Relaxed crystal structures

MgCd2ZnSb4 (P21), relaxed in r2SCAN:
{"group": "P2_1", "cell": {"a": 6.383, "b": 8.208, "c": 8.527, "beta": 89.75}, "sites": [["Cd", "2a", 0.4686, 0.116, 0.6131], ["Zn", "2a", 0.5429, 0.8825, 0.8799], ["Cd", "2a", 0.0229, 0.8686, 0.1109], ["Mg", "2a", 0.9422, 0.1029, 0.3843], ["Sb", "2a", 0.15, 0.0573, 0.8494], ["Sb", "2a", 0.8513, 0.9067, 0.6539], ["Sb", "2a", 0.3488, 0.9258, 0.3471], ["Sb", "2a", 0.6243, 0.0769, 0.1314]]}

HgCd2ZnSb4 (P21), relaxed in r2SCAN:
{"group": "P2_1", "cell": {"a": 6.546, "b": 8.109, "c": 8.5, "beta": 90.18}, "sites": [["Cd", "2a", 0.4291, 0.118, 0.6074], ["Zn", "2a", 0.5216, 0.889, 0.8789], ["Cd", "2a", 0.0157, 0.8855, 0.1355], ["Hg", "2a", 0.9305, 0.1258, 0.4054], ["Sb", "2a", 0.1424, 0.0609, 0.8602], ["Sb", "2a", 0.8463, 0.9141, 0.6617], ["Sb", "2a", 0.3623, 0.9159, 0.3436], ["Sb", "2a", 0.6218, 0.0784, 0.1302]]}

MgCd2ZnAs4 (P21), relaxed in r2SCAN:
{"group": "P2_1", "cell": {"a": 5.845, "b": 7.718, "c": 7.942, "beta": 89.94}, "sites": [["Cd", "2a", 0.4669, 0.122, 0.6074], ["Zn", "2a", 0.5403, 0.8677, 0.8822], ["Cd", "2a", 0.0235, 0.8468, 0.1019], ["Mg", "2a", 0.9475, 0.1025, 0.3845], ["As", "2a", 0.1431, 0.0388, 0.8381], ["As", "2a", 0.8539, 0.9069, 0.6559], ["As", "2a", 0.3525, 0.9288, 0.3373], ["As", "2a", 0.618, 0.0618, 0.1368]]}

ZnAl2GeSb4 (I-42m), relaxed in r2SCAN:
{"group": "I-42m", "cell": {"a": 6.156, "c": 12.242}, "sites": [["Zn", "2a", 0, 0, 0], ["Ge", "2b", 0, 0, 0.5], ["Al", "4d", 0, 0.5, 0.25], ["Sb", "8i", 0.2489, 0.2489, 0.1239]]}

Na2ZnSn4Ge (I-42d), relaxed in r2SCAN:
{"group": "I-42d", "cell": {"a": 6.214, "c": 22.106}, "sites": [["Zn", "4a", 0, 0, 0], ["Ge", "4b", 0, 0, 0.5], ["Sn", "16e", 0.3347, 0.1703, 0.0626], ["Na", "8d", 0.838, 0.25, 0.125]]}

Na2ZnSnGe4 (I-42d), relaxed in r2SCAN:
{"group": "I-42d", "cell": {"a": 5.883, "c": 20.628}, "sites": [["Zn", "4a", 0, 0, 0], ["Sn", "4b", 0, 0, 0.5], ["Ge", "16e", 0.3417, 0.1541, 0.0687], ["Na", "8d", 0.8507, 0.25, 0.125]]}

MgCd2ZnSb4 (Pc), relaxed in r2SCAN:
{"group": "Pc", "cell": {"a": 6.389, "b": 8.211, "c": 8.509, "beta": 89.99}, "sites": [["Cd", "2a", 0.46, 0.8769, 0.865], ["Zn", "2a", 0.5385, 0.644, 0.1327], ["Cd", "2a", 0.0515, 0.6192, 0.3669], ["Mg", "2a", 0.9719, 0.854, 0.6386], ["Sb", "2a", 0.153, 0.8302, 0.1127], ["Sb", "2a", 0.8533, 0.6819, 0.9146], ["Sb", "2a", 0.3715, 0.656, 0.6093], ["Sb", "2a", 0.6445, 0.8094, 0.3939]]}

Mg2HgZnSb4 (P21), relaxed in r2SCAN:
{"group": "P2_1", "cell": {"a": 6.384, "b": 8.195, "c": 8.487, "beta": 90.13}, "sites": [["Mg", "2a", 0.4445, 0.105, 0.6066], ["Zn", "2a", 0.52, 0.8782, 0.8811], ["Mg", "2a", 0.0122, 0.8787, 0.1241], ["Hg", "2a", 0.9437, 0.1138, 0.3935], ["Sb", "2a", 0.1505, 0.0569, 0.8576], ["Sb", "2a", 0.846, 0.9123, 0.6594], ["Sb", "2a", 0.3506, 0.9058, 0.3458], ["Sb", "2a", 0.6192, 0.0694, 0.1353]]}

Mg2HgZnSb4 (Pc), relaxed in r2SCAN:
{"group": "Pc", "cell": {"a": 6.394, "b": 8.185, "c": 8.472, "beta": 90.24}, "sites": [["Mg", "2a", 0.46, 0.8721, 0.865], ["Zn", "2a", 0.5462, 0.6461, 0.1348], ["Hg", "2a", 0.0508, 0.611, 0.3697], ["Mg", "2a", 0.9829, 0.85, 0.6278], ["Sb", "2a", 0.1622, 0.8283, 0.1183], ["Sb", "2a", 0.8569, 0.6916, 0.9137], ["Sb", "2a", 0.3803, 0.6524, 0.6097], ["Sb", "2a", 0.6449, 0.8144, 0.396]]}
